Relaxed structures from a DFT study of interstitial H in amorphous In-Ga-Zn oxide (In:Ga:Zn = 3:2:1)

They can include metastable forms and reference structures, such as a clean host or a free molecule. Learned potentials proposed many of the starting structures, and made any amorphous part.

A periodic cell (Ga24HIn36O102Zn12, charge +1), relaxed in r2SCAN:
175
Lattice="13.0773 0 0 0 13.0773 0 0 0 13.0773" pbc="T T T"
O 7.253 1.137 0.021
In 1.593 0.605 0.077
In 1.077 3.904 0.291
O 5.298 6.727 0.5
In 10.541 9.373 0.507
O 0.922 10.356 0.466
Ga 11.8 1.275 0.685
In 8.716 12.817 0.805
In 8.911 5.17 0.893
O 12.559 8.168 0.905
O 3.199 8.871 1.042
O 2.93 4.777 1.071
O 2.732 12.297 1.235
O 7.642 11.132 1.334
O 1.829 2.205 1.395
O 13.061 0.162 1.503
O 4.846 1.403 1.5
Zn 7.637 8.517 1.452
Ga 1.276 8.679 1.51
In 6.797 2.372 1.738
O 5.403 3.994 1.816
O 10.95 10.924 1.957
O 11.341 2.428 2.054
O 0.213 4.581 2.072
O 10.401 5.905 2.134
O 7.807 6.654 2.108
In 12.992 11.262 2.138
In 12.36 6.446 2.184
In 3.577 2.911 2.315
O 8.452 3.654 2.324
O 1.365 7.008 2.395
O 9.51 8.753 2.431
O 6.042 9.245 2.354
Zn 4.172 12.845 2.378
O 8.855 0.804 2.532
In 5.93 5.896 2.473
Ga 4.309 8.607 2.602
Ga 2.639 5.72 2.654
Ga 9.694 2.406 2.845
Zn 1.142 0.721 3.118
Ga 12.632 3.288 3.13
O 4.147 6.803 3.148
O 0.833 9.6 3.065
Ga 6.786 10.887 3.12
O 5.803 12.474 3.295
Ga 9.997 10.245 3.411
O 3.042 0.911 3.61
In 9.346 6.972 3.664
O 6.602 2.25 3.869
O 2.878 4.254 3.873
O 8.568 11.231 3.936
O 3.683 9.541 4.057
O 0.542 12.039 4.066
O 0.476 2.14 4.186
O 11.794 7.182 4.17
Zn 9.183 0.089 4.377
O 6.336 5.198 4.421
O 11.736 3.955 4.536
Zn 12.844 8.745 4.492
Zn 2.021 10.544 4.535
Ga 6.195 0.644 4.618
O 9.449 2.344 4.658
In 7.846 3.793 4.762
O 11.292 10.144 4.808
O 11.002 0.164 5.004
O 6.306 10.432 4.99
O 9.289 5.449 5.141
Zn 1.762 3.242 5.155
Ga 12.17 11.89 5.233
O 8.775 8.339 5.317
Ga 3.205 0.411 5.354
Ga 4.896 9.4 5.481
In 11.5 5.646 5.615
In 4.753 5.812 5.562
O 5.709 7.72 5.645
O 7.637 0.051 5.66
In 11.214 2.257 5.83
O 2.938 11.774 5.844
O 4.885 0.935 5.871
O 1.015 9.387 5.854
Zn 7.832 11.046 5.936
O 2.874 6.484 5.982
O 2.379 1.667 6.465
Ga 7.336 7.991 6.466
In 10.297 9.092 6.608
Zn 2.438 8.156 6.745
O 7.978 3.397 6.887
O 1.058 3.732 6.929
O 12.581 11.637 7.012
O 10.949 3.979 7.143
O 0.034 6.037 7.089
O 3.882 9.461 7.057
O 9.368 10.896 7.078
O 4.801 4.356 7.171
Zn 1.992 5.351 7.224
O 10.758 7.037 7.173
O 12.45 1.35 7.261
In 7.902 1.17 7.399
In 9.299 5.271 7.394
H 12.899 5.166 7.494
Ga 0.492 10.106 7.519
O 9.923 1.281 7.597
In 4.149 2.157 7.559
O 7.68 6.513 7.57
Ga 3.486 11.332 7.56
Ga 0.952 2.078 7.714
O 7.127 9.331 7.716
Zn 6.513 3.702 8.027
O 11.921 9.226 8.003
In 11.27 12.844 8.167
O 6.068 1.675 8.296
Ga 12.442 7.404 8.259
O 1.201 8.384 8.311
O 3.663 0.162 8.548
O 5.106 11.231 8.469
O 1.88 10.991 8.561
O 7.596 12.683 8.878
In 10.412 2.796 8.994
O 2.424 5.936 8.97
O 5.327 7.196 9.015
In 8.409 10.664 9.007
Ga 5.59 12.936 9.017
In 5.456 9.284 9.132
In 4.364 5.251 9.234
O 3.643 3.192 9.291
Ga 7.012 6.579 9.288
O 1.102 1.421 9.452
O 9.693 4.829 9.46
O 6.504 4.765 9.619
O 10.467 11.534 9.606
O 9.547 8.976 9.709
O 12.463 6.651 9.94
Zn 11.282 9.759 9.896
O 12.152 3.374 10.001
In 2.149 12.721 9.998
O 8.565 2.464 10.096
In 2.065 9.146 10.082
O 11.259 0.805 10.187
O 6.981 9.949 10.458
Ga 12.794 1.765 10.718
O 13.036 9.495 10.732
O 5.835 0.168 10.794
In 1.656 5.578 10.806
O 7.941 6.717 10.835
O 4.069 9.05 10.83
In 7.787 0.788 10.883
In 11.371 5.086 10.909
Ga 3.309 2.623 10.975
In 8.189 4.389 10.995
Ga 8.976 8.155 11.233
O 3.906 5.624 11.322
O 2.184 10.964 11.263
Ga 10.579 12.413 11.333
O 1.826 3.587 11.442
O 0.413 12.802 11.526
O 3.047 0.827 11.595
O 1.821 7.602 11.657
O 8.653 12.129 11.732
In 12.732 7.663 11.893
Ga 0.208 10.963 11.908
O 4.783 2.8 12.043
O 10.628 7.83 12.109
O 11.378 10.924 12.21
O 9.92 4.608 12.259
O 13.072 5.506 12.252
In 3.934 7.526 12.26
In 6.989 10.734 12.355
In 5.074 0.708 12.617
O 12.917 2.147 12.57
O 7.229 4.429 12.847
In 5.093 4.682 12.847
O 8.411 9.085 12.797
O 10.447 0.466 12.92
O 5.158 11.582 12.95
In 3.274 10.752 13.02

A periodic cell (Ga24HIn36O102Zn12, charge +1), relaxed in HSE06:
175
Lattice="13.0773 0 0 0 13.0773 0 0 0 13.0773" pbc="T T T"
O 7.238 1.164 0.038
In 1.6 0.597 0.075
In 1.064 3.901 0.282
O 5.285 6.729 0.495
In 10.543 9.376 0.505
O 0.911 10.362 0.473
Ga 11.809 1.265 0.69
In 8.696 12.856 0.794
In 8.918 5.167 0.896
O 12.575 8.146 0.891
O 3.196 8.889 1.028
O 2.903 4.784 1.068
O 2.761 12.302 1.198
O 7.642 11.17 1.319
O 1.828 2.208 1.361
O 13.072 0.15 1.503
O 4.834 1.421 1.507
Zn 7.632 8.493 1.452
Ga 1.274 8.678 1.507
In 6.773 2.389 1.745
O 5.397 4.009 1.799
O 0.152 4.578 2.028
O 10.976 10.873 1.966
O 11.337 2.412 2.059
O 10.39 5.927 2.133
O 7.79 6.635 2.123
In 12.995 11.255 2.142
In 12.352 6.453 2.186
In 3.553 2.94 2.265
O 8.454 3.631 2.28
O 6.04 9.266 2.327
O 1.359 7.006 2.397
O 9.498 8.742 2.435
Zn 4.161 12.869 2.391
O 8.888 0.781 2.538
In 5.917 5.889 2.488
Ga 2.643 5.733 2.648
Ga 4.312 8.62 2.58
Ga 9.684 2.396 2.836
Zn 1.123 0.705 3.135
Ga 12.615 3.298 3.123
O 4.149 6.82 3.117
O 0.84 9.601 3.061
Ga 6.788 10.897 3.104
O 5.802 12.476 3.3
Ga 9.997 10.226 3.411
O 3.016 0.883 3.621
In 9.331 6.967 3.663
O 2.854 4.245 3.833
O 6.64 2.244 3.862
O 8.573 11.22 3.921
O 3.694 9.543 4.042
O 0.512 12.023 4.073
O 0.479 2.155 4.157
O 11.807 7.175 4.168
Zn 9.191 0.077 4.371
O 6.314 5.17 4.428
Zn 12.849 8.75 4.484
Ga 6.198 0.65 4.614
O 9.462 2.372 4.648
O 11.773 3.959 4.564
Zn 2.027 10.537 4.552
In 7.844 3.788 4.781
O 11.282 10.137 4.817
O 10.994 0.166 5.032
O 6.313 10.417 4.971
Zn 1.755 3.241 5.144
O 9.286 5.447 5.132
O 8.779 8.325 5.328
Ga 12.153 11.886 5.25
Ga 3.208 0.415 5.364
Ga 4.902 9.392 5.463
In 11.493 5.653 5.606
In 4.794 5.816 5.625
O 5.725 7.719 5.648
O 7.639 0.054 5.653
In 11.201 2.266 5.835
O 4.884 0.96 5.854
O 1.01 9.385 5.864
Zn 7.837 11.043 5.908
O 2.94 11.781 5.856
O 2.912 6.473 6.012
O 2.39 1.667 6.481
Ga 7.341 8 6.481
In 10.3 9.083 6.605
Zn 2.44 8.155 6.75
O 7.978 3.389 6.889
O 1.07 3.728 6.928
O 3.882 9.465 7.025
O 12.56 11.633 7.029
O 10.93 3.976 7.139
O 0.027 6.032 7.087
O 9.34 10.852 7.076
O 4.817 4.356 7.199
Zn 1.99 5.353 7.24
O 10.761 7.033 7.156
O 12.441 1.359 7.252
In 7.902 1.145 7.395
In 9.3 5.273 7.386
H 12.903 5.156 7.476
Ga 0.487 10.103 7.525
O 9.912 1.273 7.63
In 4.151 2.141 7.58
O 7.69 6.512 7.568
Ga 3.478 11.307 7.564
Ga 0.948 2.075 7.706
O 7.111 9.314 7.746
O 11.921 9.213 7.998
Zn 6.52 3.675 8.052
In 11.289 12.865 8.193
O 6.076 1.658 8.274
Ga 12.436 7.397 8.256
O 1.204 8.384 8.323
O 5.066 11.209 8.521
O 3.67 0.159 8.557
O 1.872 10.991 8.563
O 7.573 12.669 8.875
In 10.391 2.807 8.989
O 2.433 5.903 8.99
O 5.337 7.193 9.024
In 8.405 10.657 9.003
Ga 5.582 12.919 9.03
In 4.378 5.248 9.242
In 5.469 9.277 9.173
O 3.687 3.183 9.311
Ga 7.021 6.576 9.281
O 1.09 1.406 9.442
O 9.693 4.827 9.447
O 6.52 4.768 9.624
O 10.455 11.545 9.596
O 9.542 8.995 9.724
O 12.41 6.672 9.938
Zn 11.281 9.772 9.894
O 12.122 3.353 9.999
In 2.158 12.723 10.005
O 8.582 2.474 10.134
In 2.055 9.145 10.092
O 11.275 0.782 10.201
O 6.984 9.974 10.472
Ga 12.793 1.758 10.716
O 13.039 9.496 10.745
O 5.825 0.246 10.785
In 1.693 5.573 10.829
O 7.956 6.733 10.817
O 4.056 9.025 10.825
In 7.774 0.806 10.875
In 11.383 5.076 10.889
Ga 3.321 2.627 10.992
In 8.21 4.414 10.992
Ga 8.984 8.164 11.239
O 3.924 5.626 11.325
O 2.197 10.957 11.26
Ga 10.57 12.412 11.336
O 1.834 3.587 11.445
O 0.44 12.792 11.534
O 3.05 0.832 11.595
O 1.822 7.593 11.652
O 8.642 12.168 11.73
In 12.73 7.654 11.883
Ga 0.208 10.962 11.918
O 4.768 2.811 12.085
O 10.637 7.867 12.115
O 9.928 4.669 12.247
O 0.007 5.5 12.21
O 11.374 10.928 12.201
In 3.931 7.523 12.259
In 7.009 10.743 12.364
In 5.072 0.714 12.626
O 12.909 2.138 12.564
O 7.246 4.471 12.827
In 5.13 4.699 12.832
O 8.409 9.087 12.805
O 10.454 0.45 12.937
O 5.167 11.588 12.896
In 3.291 10.76 13.003

A periodic cell (Ga24HIn36O102Zn12, charge -1), relaxed in r2SCAN:
175
Lattice="13.0773 0 0 0 13.0773 0 0 0 13.0773" pbc="T T T"
O 7.325 1.139 0.003
In 1.072 3.921 0.297
O 5.308 6.737 0.483
In 10.564 9.376 0.544
O 0.867 10.445 0.547
Ga 11.814 1.27 0.746
In 8.722 12.791 0.834
In 8.928 5.158 0.936
O 12.548 8.218 0.935
O 2.924 4.837 1.018
O 3.193 8.946 1.039
O 2.836 12.358 1.119
O 1.947 2.194 1.292
O 7.685 11.09 1.348
O 4.927 1.448 1.418
O 0.043 0.173 1.514
Zn 7.7 8.465 1.499
In 6.805 2.505 1.586
Ga 1.257 8.79 1.554
O 5.362 4.047 1.832
O 11.35 2.422 2.121
O 0.234 4.61 2.085
O 10.447 5.85 2.144
O 10.954 10.88 2.057
In 12.386 6.475 2.202
O 7.833 6.596 2.155
In 3.613 2.908 2.337
O 8.512 3.59 2.303
In 12.951 11.336 2.296
Zn 4.316 12.842 2.256
O 1.384 7.079 2.376
O 9.536 8.66 2.432
O 6.07 9.208 2.353
In 5.92 5.938 2.492
O 9.06 0.635 2.609
Ga 2.65 5.769 2.608
Ga 4.304 8.655 2.583
Ga 9.689 2.318 2.886
Zn 1.36 0.826 2.95
O 4.142 6.86 3.113
O 0.821 9.669 3.149
Ga 6.824 10.82 3.136
Ga 12.618 3.341 3.163
O 5.904 12.442 3.241
O 3.251 0.933 3.517
Ga 10.044 10.097 3.501
In 9.47 6.883 3.743
O 6.696 2.217 3.767
O 2.927 4.335 3.83
O 0.67 2.233 3.999
O 8.573 11.067 3.983
O 3.686 9.562 4.053
O 0.697 12.25 4.11
O 11.827 7.062 4.2
O 6.288 5.15 4.417
Zn 9.288 12.951 4.375
Ga 6.343 0.613 4.548
O 11.748 3.963 4.606
Zn 12.853 8.692 4.595
Zn 2.044 10.579 4.595
O 9.444 2.289 4.694
In 7.833 3.777 4.767
O 11.209 9.762 4.866
O 6.267 10.399 5.001
Zn 1.789 3.353 5.139
O 9.259 5.362 5.186
Ga 3.411 0.481 5.281
O 8.727 8.233 5.373
O 10.896 12.895 5.369
Ga 4.861 9.361 5.5
Ga 12.735 12.737 5.537
In 4.733 5.743 5.598
O 5.67 7.681 5.685
O 7.743 13.062 5.656
In 11.78 5.597 5.818
O 3.016 11.862 5.816
O 5.105 0.858 5.873
In 11.085 2.385 5.941
O 1.094 9.392 5.886
Zn 7.786 10.964 5.974
O 2.905 6.363 6.138
O 2.691 1.923 6.191
O 12.699 1.257 6.509
Ga 7.292 7.94 6.51
In 10.32 8.946 6.597
O 0.239 6.52 6.823
Zn 2.39 8.057 6.798
O 7.991 3.353 6.896
O 0.961 3.609 6.916
O 3.86 9.465 7.072
O 9.359 10.806 7.121
O 12.67 11.657 7.06
O 4.946 4.352 7.231
O 10.95 3.971 7.277
Zn 1.694 5.295 7.3
O 10.76 6.945 7.256
In 7.928 1.183 7.359
In 9.315 5.291 7.402
Ga 1.065 1.829 7.548
In 4.251 2.206 7.534
Ga 0.524 10.114 7.524
Ga 3.518 11.38 7.539
H 1.565 0.287 7.64
O 10.004 1.268 7.644
O 7.646 6.492 7.646
In 10.765 12.368 7.598
O 7.125 9.336 7.723
O 11.929 9.223 8.011
Zn 6.623 3.696 8.164
Ga 12.558 7.412 8.24
O 6.132 1.692 8.328
O 1.253 8.473 8.405
O 5.143 11.251 8.448
O 3.756 0.222 8.535
O 1.954 11.014 8.576
O 7.651 12.675 8.845
O 2.368 5.93 8.963
Ga 5.615 12.964 9.009
In 10.348 2.76 9.149
O 5.296 7.243 9.104
In 5.416 9.317 9.136
In 8.383 10.635 9.091
In 4.31 5.265 9.187
O 3.63 3.206 9.26
Ga 6.976 6.591 9.36
O 0.905 1.555 9.513
O 9.607 4.855 9.501
O 10.476 11.588 9.56
O 6.449 4.796 9.709
O 9.559 8.991 9.773
In 1.997 12.849 9.816
O 12.511 6.682 9.943
Zn 11.3 9.811 9.885
O 8.419 2.51 10.065
O 12.053 3.465 10.11
In 2.065 9.27 10.14
O 11.026 0.997 10.423
O 6.943 9.934 10.487
O 5.895 0.136 10.791
Ga 12.662 1.837 10.793
In 1.598 5.619 10.799
O 13.026 9.537 10.785
In 7.843 0.773 10.891
Ga 3.256 2.648 10.932
In 11.302 5.204 10.913
O 7.907 6.733 10.91
O 4.064 9.189 10.964
In 8.13 4.403 11.056
O 3.889 5.67 11.298
Ga 9.006 8.132 11.28
O 2.11 11.099 11.274
Ga 10.599 12.462 11.326
O 3.013 0.838 11.48
O 1.821 3.647 11.453
O 0.271 12.84 11.546
O 1.828 7.652 11.662
O 8.672 12.109 11.726
In 12.752 7.704 11.92
O 4.75 2.823 11.998
Ga 0.165 11.011 11.971
O 10.642 7.769 12.143
O 11.315 10.907 12.2
O 9.872 4.637 12.271
O 13.046 5.557 12.283
In 3.917 7.547 12.272
In 7.021 10.72 12.386
In 5.051 0.736 12.545
O 12.9 2.194 12.647
In 5.009 4.701 12.849
O 8.435 9.067 12.826
O 7.184 4.333 12.939
In 3.335 10.774 12.915
O 10.482 0.389 13.036
O 5.217 11.616 12.969
In 1.589 0.589 13.061

A periodic cell (Ga24HIn36O102Zn12, charge -1), relaxed in HSE06:
175
Lattice="13.0773 0 0 0 13.0773 0 0 0 13.0773" pbc="T T T"
O 7.311 1.157 0.019
In 1.061 3.908 0.287
O 5.292 6.736 0.481
In 10.57 9.379 0.548
O 0.845 10.448 0.559
Ga 11.82 1.264 0.749
In 8.707 12.828 0.833
In 8.935 5.152 0.934
O 12.562 8.195 0.925
O 2.907 4.828 1.014
O 3.191 8.963 1.027
O 2.861 12.353 1.087
O 1.938 2.189 1.271
O 7.687 11.127 1.337
O 4.915 1.456 1.426
O 0.048 0.166 1.517
Zn 7.696 8.434 1.501
In 6.788 2.501 1.604
Ga 1.253 8.79 1.552
O 5.362 4.047 1.813
O 0.176 4.61 2.034
O 11.348 2.407 2.128
O 10.433 5.872 2.143
O 10.978 10.832 2.067
In 12.378 6.481 2.207
O 7.815 6.57 2.166
In 3.589 2.928 2.296
O 8.515 3.562 2.252
O 6.072 9.227 2.328
In 12.954 11.335 2.302
Zn 4.3 12.861 2.275
O 1.382 7.077 2.374
O 9.524 8.644 2.438
In 5.91 5.918 2.509
O 9.079 0.626 2.616
Ga 2.657 5.779 2.592
Ga 4.311 8.663 2.563
Ga 9.681 2.314 2.881
Zn 1.337 0.832 2.969
O 4.149 6.872 3.08
O 0.829 9.673 3.146
Ga 6.83 10.826 3.122
Ga 12.598 3.361 3.153
O 5.902 12.44 3.245
O 3.229 0.929 3.521
Ga 10.04 10.075 3.501
In 9.461 6.87 3.747
O 6.734 2.208 3.767
O 2.91 4.332 3.787
O 0.667 2.269 3.976
O 3.701 9.561 4.038
O 8.578 11.061 3.969
O 0.664 12.25 4.116
O 11.84 7.052 4.202
O 6.248 5.112 4.425
Zn 9.297 12.944 4.375
Ga 6.348 0.608 4.546
O 11.76 3.99 4.613
Zn 12.855 8.701 4.584
Zn 2.056 10.57 4.606
O 9.461 2.31 4.688
In 7.819 3.769 4.792
O 11.198 9.738 4.866
O 6.283 10.382 4.987
Zn 1.802 3.351 5.125
O 9.211 5.36 5.178
Ga 3.42 0.493 5.286
O 8.734 8.228 5.388
O 10.879 12.853 5.4
Ga 4.871 9.357 5.485
Ga 12.716 12.732 5.551
In 4.762 5.753 5.654
O 5.686 7.68 5.693
O 7.749 13.063 5.652
In 11.815 5.609 5.827
O 3.02 11.873 5.816
O 5.116 0.853 5.863
In 11.08 2.414 5.942
O 1.084 9.399 5.896
Zn 7.801 10.967 5.949
O 2.735 1.953 6.18
O 2.928 6.359 6.158
O 12.685 1.277 6.472
Ga 7.3 7.95 6.526
In 10.326 8.941 6.595
Zn 2.386 8.061 6.8
O 7.989 3.335 6.9
O 0.983 3.605 6.914
O 0.251 6.519 6.85
O 3.853 9.473 7.035
O 9.352 10.786 7.126
O 12.659 11.67 7.084
O 10.77 6.944 7.229
O 10.949 3.983 7.267
O 4.954 4.361 7.263
Zn 1.706 5.292 7.323
In 7.921 1.167 7.356
In 9.327 5.297 7.389
Ga 1.051 1.827 7.529
Ga 0.518 10.124 7.533
Ga 3.505 11.36 7.534
H 1.588 0.308 7.574
In 4.245 2.202 7.556
O 7.668 6.497 7.647
In 10.744 12.355 7.599
O 9.991 1.261 7.651
O 7.112 9.33 7.749
O 11.928 9.222 8.012
Zn 6.626 3.677 8.18
Ga 12.561 7.423 8.248
O 6.131 1.682 8.309
O 1.255 8.488 8.42
O 3.754 0.227 8.537
O 5.093 11.232 8.499
O 1.944 11.029 8.578
O 7.62 12.663 8.838
O 2.382 5.908 8.991
Ga 5.604 12.952 9.014
O 5.312 7.246 9.11
In 8.375 10.631 9.088
In 10.332 2.739 9.151
In 4.327 5.266 9.203
In 5.43 9.315 9.177
O 3.667 3.205 9.285
Ga 6.99 6.59 9.352
O 0.885 1.506 9.494
O 9.617 4.832 9.481
O 10.448 11.59 9.555
O 6.469 4.803 9.712
O 9.548 9.006 9.786
In 2.017 12.847 9.827
O 12.461 6.702 9.942
Zn 11.292 9.82 9.894
O 8.43 2.514 10.099
O 12.038 3.422 10.094
In 2.052 9.268 10.157
O 11.019 0.977 10.435
O 6.946 9.961 10.502
O 5.875 0.208 10.781
Ga 12.658 1.799 10.789
In 1.642 5.614 10.829
O 13.024 9.534 10.804
In 7.818 0.791 10.897
In 11.328 5.17 10.878
O 7.929 6.747 10.89
Ga 3.273 2.652 10.953
In 8.156 4.429 11.049
O 4.051 9.165 10.961
O 3.907 5.672 11.305
Ga 9.012 8.143 11.29
O 2.118 11.086 11.277
Ga 10.574 12.458 11.332
O 3.014 0.844 11.486
O 1.83 3.643 11.457
O 0.294 12.833 11.563
O 1.828 7.642 11.664
O 8.654 12.146 11.73
In 12.745 7.687 11.912
O 4.744 2.828 12.036
Ga 0.158 11.01 11.984
O 13.059 5.545 12.235
O 10.65 7.825 12.155
O 11.307 10.914 12.193
O 9.885 4.707 12.255
In 3.913 7.544 12.274
In 7.042 10.725 12.399
In 5.046 0.736 12.558
O 12.89 2.185 12.637
In 5.048 4.713 12.838
O 8.426 9.067 12.837
O 7.203 4.374 12.912
In 3.356 10.777 12.898
O 5.228 11.616 12.914
O 10.482 0.379 13.054
In 1.595 0.576 13.066

A periodic cell (Ga24HIn36O102Zn12, charge -1), relaxed in r2SCAN:
175
Lattice="13.0773 0 0 0 13.0773 0 0 0 13.0773" pbc="T T T"
O 7.284 1.067 0.009
In 1.067 3.94 0.287
O 5.274 6.684 0.445
Ga 11.833 1.261 0.648
In 10.511 9.187 0.698
O 0.864 10.385 0.695
In 8.7 12.738 0.842
O 2.914 4.821 0.934
In 8.875 5.1 0.861
O 12.471 8.164 0.968
O 3.171 8.903 1.047
O 2.949 12.321 0.991
O 1.905 2.149 1.239
O 7.686 11.029 1.407
O 4.954 1.31 1.511
O 13.072 0.158 1.55
Zn 7.642 8.397 1.565
Ga 1.246 8.768 1.638
In 6.83 2.299 1.74
O 5.453 3.965 1.729
O 11.294 2.374 2.035
O 10.399 5.876 2.037
In 3.655 2.894 2.075
O 0.25 4.532 2.141
O 7.802 6.53 2.131
O 10.893 10.851 2.123
In 12.368 6.38 2.184
O 8.453 3.582 2.278
O 1.363 7.021 2.322
O 6.054 9.213 2.381
In 12.873 11.3 2.384
Zn 4.228 12.779 2.372
O 8.809 0.741 2.547
Ga 2.698 5.782 2.511
In 5.896 5.856 2.463
O 9.472 8.63 2.537
Ga 4.295 8.658 2.576
Zn 1.266 0.82 2.941
Ga 9.665 2.344 2.865
Ga 12.526 3.255 3.141
O 4.152 6.862 3.06
O 0.76 9.598 3.225
Ga 6.822 10.825 3.176
O 5.847 12.413 3.344
O 3.118 0.892 3.532
O 3.122 4.328 3.645
Ga 10.017 10.087 3.583
In 9.467 6.805 3.748
O 6.561 2.203 3.876
O 0.598 2.202 4.044
O 3.694 9.595 4.047
O 8.592 11.149 4.012
O 0.679 12.202 4.141
O 11.811 6.95 4.181
O 6.255 5.115 4.4
Zn 9.213 13.052 4.367
O 11.49 3.86 4.475
Zn 2.013 10.571 4.604
Ga 6.256 0.595 4.674
O 9.279 2.239 4.653
Zn 1.939 3.406 4.745
Zn 12.821 8.58 4.665
O 11.061 0.245 4.808
In 7.756 3.731 4.817
O 11.222 9.75 4.911
O 6.333 10.379 5.039
O 9.177 5.311 5.162
Ga 3.219 0.476 5.297
O 8.743 8.199 5.379
Ga 4.899 9.356 5.472
Ga 12.601 12.676 5.506
In 4.778 5.756 5.623
O 5.699 7.679 5.631
O 7.705 0.017 5.74
In 10.967 2.234 5.847
In 11.92 5.432 5.774
O 4.901 0.873 5.871
O 1.072 9.4 5.893
O 2.879 11.875 5.893
O 2.963 6.529 5.986
Zn 7.861 11.014 5.965
O 2.502 1.992 6.235
O 0.791 4.09 6.203
Ga 7.302 7.913 6.501
O 12.72 1.204 6.664
O 0.195 6.691 6.69
In 10.294 8.975 6.651
Zn 2.445 8.183 6.77
O 8.066 3.311 6.944
Ga 0.874 2.482 7.047
O 3.928 9.503 7.045
Zn 1.723 5.554 7.071
O 12.657 11.702 7.074
O 11.035 3.923 7.174
O 4.855 4.29 7.205
O 9.281 10.722 7.183
In 9.332 5.289 7.312
O 10.757 6.939 7.27
In 8.111 1.094 7.534
Ga 0.52 10.115 7.512
In 4.194 2.119 7.558
O 7.573 6.385 7.563
Ga 3.55 11.376 7.57
O 10.185 1.236 7.686
O 7.05 9.149 7.856
O 11.953 9.26 8.037
Zn 6.571 3.622 8.061
O 6.164 1.589 8.2
Ga 12.521 7.437 8.192
O 3.669 0.16 8.447
O 1.279 8.373 8.39
In 11.842 13.068 8.507
O 1.991 10.856 8.554
O 5.122 11.218 8.606
O 1.054 2.425 8.878
O 2.281 5.558 8.858
H 1.194 1.449 8.974
In 8.285 10.56 9.029
O 7.645 12.608 8.981
Ga 5.577 12.977 9.033
In 10.542 2.938 9.086
O 5.222 7.145 9.144
In 4.275 5.159 9.23
In 5.38 9.238 9.234
Ga 6.943 6.521 9.293
O 3.888 3.057 9.387
O 9.596 4.841 9.422
O 6.469 4.702 9.644
O 9.6 9.13 9.847
In 1.795 12.652 9.831
O 12.497 6.769 9.921
Zn 11.345 9.882 9.868
O 10.854 11.799 9.859
O 11.728 1.443 10.022
O 8.631 2.331 10.051
O 12.249 4.07 10.05
In 2.025 9.197 10.136
In 1.176 5.493 10.533
O 6.972 9.78 10.551
Ga 13.034 2.568 10.72
O 5.824 0.42 10.754
O 7.964 6.701 10.777
O 13.022 9.478 10.828
In 7.876 0.656 10.947
In 8.144 4.238 10.939
Ga 3.246 2.551 10.98
In 11.05 5.518 10.975
O 4.003 9.132 11.043
Ga 8.977 8.131 11.239
O 1.632 3.469 11.291
O 3.864 5.501 11.281
O 2.014 11.041 11.349
O 2.857 0.756 11.443
O 1.79 7.505 11.533
Ga 10.85 12.236 11.658
O 8.697 11.986 11.826
O 12.919 12.623 11.911
O 10.61 7.474 12.008
In 12.768 7.69 11.978
Ga 0.155 10.825 12.126
O 9.847 4.453 12.235
In 3.798 7.371 12.247
O 4.482 2.724 12.301
O 13.029 5.554 12.343
In 7.105 10.594 12.433
O 11.269 10.57 12.408
In 5.022 0.624 12.616
O 12.891 2.258 12.607
O 7.199 4.335 12.773
In 5.124 4.656 12.753
In 3.427 10.664 12.843
O 5.289 11.536 12.817
O 8.482 8.92 12.893
O 10.431 0.441 12.951
In 1.516 0.467 13.057
